Relaxed surfaces of BInO3 (R-3c)

Miller indices refer to the conventional cell with roughly a = 4.8 Å, c = 15.5 Å. A slab's termination, or an adsorbate's site, needn't be the most stable one. Unless it was free, the lattice is the bulk crystal's, which may come from another functional.

A (10-14) slab (8 B, 8 In and 24 O atoms), relaxed in r2SCAN:
40
Lattice="4.8407 0 0 0 7.6145 0 0 0 24.4994" pbc="T T F"
O 0.764 1.681 7.172
O 4.076 5.488 7.172
B 0.063 2.577 7.886
O 3.503 2.603 7.865
O 1.338 6.41 7.865
B 4.778 6.384 7.886
In 2.364 0.734 8.063
In 2.477 4.541 8.063
O 0.712 3.512 8.725
O 4.128 7.32 8.725
O 1.718 1.007 10.082
O 3.123 4.814 10.082
O 3.798 1.888 10.813
In 0.034 3.77 10.792
O 1.043 5.696 10.813
In 4.807 7.577 10.792
B 2.421 1.893 10.866
B 2.419 5.701 10.866
O 1.751 2.787 11.661
O 3.089 6.594 11.661
O 0.669 0.291 12.838
O 4.172 4.098 12.838
B 4.84 1.184 13.634
B 0.001 4.991 13.634
O 3.463 1.189 13.686
In 2.454 3.115 13.708
O 1.377 4.996 13.686
In 2.387 6.922 13.708
O 0.703 2.07 14.417
O 4.138 5.878 14.417
O 3.133 3.372 15.774
O 1.708 7.179 15.774
In 0.057 2.344 16.437
In 4.784 6.151 16.437
B 2.358 0.5 16.613
O 3.758 0.474 16.634
O 1.083 4.282 16.634
B 2.483 4.308 16.613
O 1.656 1.397 17.327
O 3.185 5.204 17.327

A (01-12) slab (6 B, 6 In and 18 O atoms), relaxed in r2SCAN:
30
Lattice="4.8407 0 0 0 5.8778 0 0 0 25.4039" pbc="T T F"
O 3.661 4.122 7.393
B 0.085 4.049 7.791
O 0.931 5.179 7.983
O 0.708 2.843 8.2
In 0.07 0.946 8.988
In 2.422 3.886 9.001
O 3.101 1.875 9.692
O 4.025 5.035 9.997
O 1.066 1.414 10.818
B 2.443 1.388 10.816
O 1.34 4.373 10.862
B 4.802 4.399 10.922
O 3.106 0.893 11.91
O 4.147 3.766 11.962
In 0 1.891 12.702
In 2.42 4.83 12.702
O 0.694 0.016 13.442
O 1.735 2.889 13.494
B 0.038 5.261 14.482
O 3.5 5.287 14.542
B 2.398 2.394 14.588
O 3.775 2.368 14.586
O 0.816 4.625 15.407
O 1.74 1.907 15.712
In 4.771 2.837 16.416
In 2.419 5.774 16.403
O 4.132 0.939 17.204
O 3.91 4.481 17.421
B 4.756 5.612 17.613
O 1.18 5.538 18.011

A (10-10) slab (16 B, 16 In and 48 O atoms), relaxed in r2SCAN:
80
Lattice="4.8407 0 0 0 15.5124 0 0 0 24.5324" pbc="T T F"
O 1.196 2.065 7.229
O 3.92 3.26 7.226
O 3.645 9.822 7.229
O 0.921 11.017 7.226
O 1.855 5.896 7.457
O 2.986 13.652 7.457
B 4.765 2.168 7.596
B 0.076 9.924 7.596
In 0.022 5.031 7.651
In 4.819 12.787 7.651
O 4.123 1.309 8.5
O 0.717 9.066 8.5
B 2.406 6.338 8.617
O 3.789 6.529 8.632
B 2.435 14.094 8.617
O 1.051 14.285 8.632
In 2.438 2.566 8.79
In 2.403 10.322 8.79
O 0.842 3.93 9.252
O 3.999 11.687 9.252
O 1.726 6.52 9.818
O 3.115 14.276 9.818
In 4.838 0.049 10.088
O 3.496 3.952 10.142
In 0.003 7.805 10.088
O 1.345 11.709 10.142
B 0.018 3.905 10.34
B 4.823 11.661 10.34
O 1.704 1.318 10.425
O 3.137 9.075 10.425
In 2.381 5.233 11.489
In 2.459 12.989 11.489
B 2.404 1.281 11.615
O 3.783 1.28 11.58
O 0.619 3.928 11.559
O 1.058 9.036 11.58
B 2.437 9.037 11.615
O 4.221 11.685 11.559
O 4.156 6.499 11.709
O 0.684 14.256 11.709
O 1.736 1.257 12.824
O 3.105 9.013 12.824
B 4.824 6.475 12.917
B 0.017 14.231 12.917
In 4.802 2.523 13.043
O 3.04 3.828 12.973
O 1.363 6.476 12.953
In 0.039 10.279 13.043
O 1.801 11.584 12.973
O 3.478 14.233 12.953
O 4.124 6.438 14.108
O 0.717 14.194 14.108
B 2.438 3.851 14.192
B 2.402 11.607 14.192
O 1.076 3.804 14.391
In 2.418 7.707 14.445
O 3.765 11.56 14.391
In 2.423 15.463 14.445
O 4.146 1.236 14.714
O 0.695 8.993 14.714
O 3.262 3.826 15.28
O 1.578 11.582 15.28
In 0.017 5.19 15.743
In 4.823 12.947 15.743
O 1.369 1.227 15.9
B 4.826 1.419 15.916
O 3.472 8.983 15.9
B 0.015 9.175 15.916
O 1.703 6.447 16.032
O 3.138 14.203 16.032
In 2.443 2.726 16.882
B 2.345 5.588 16.937
In 2.398 10.482 16.882
B 2.496 13.344 16.937
O 4.275 1.86 17.075
O 0.566 9.616 17.075
O 1.5 4.496 17.306
O 3.616 5.691 17.303
O 3.341 12.252 17.306
O 1.224 13.447 17.303
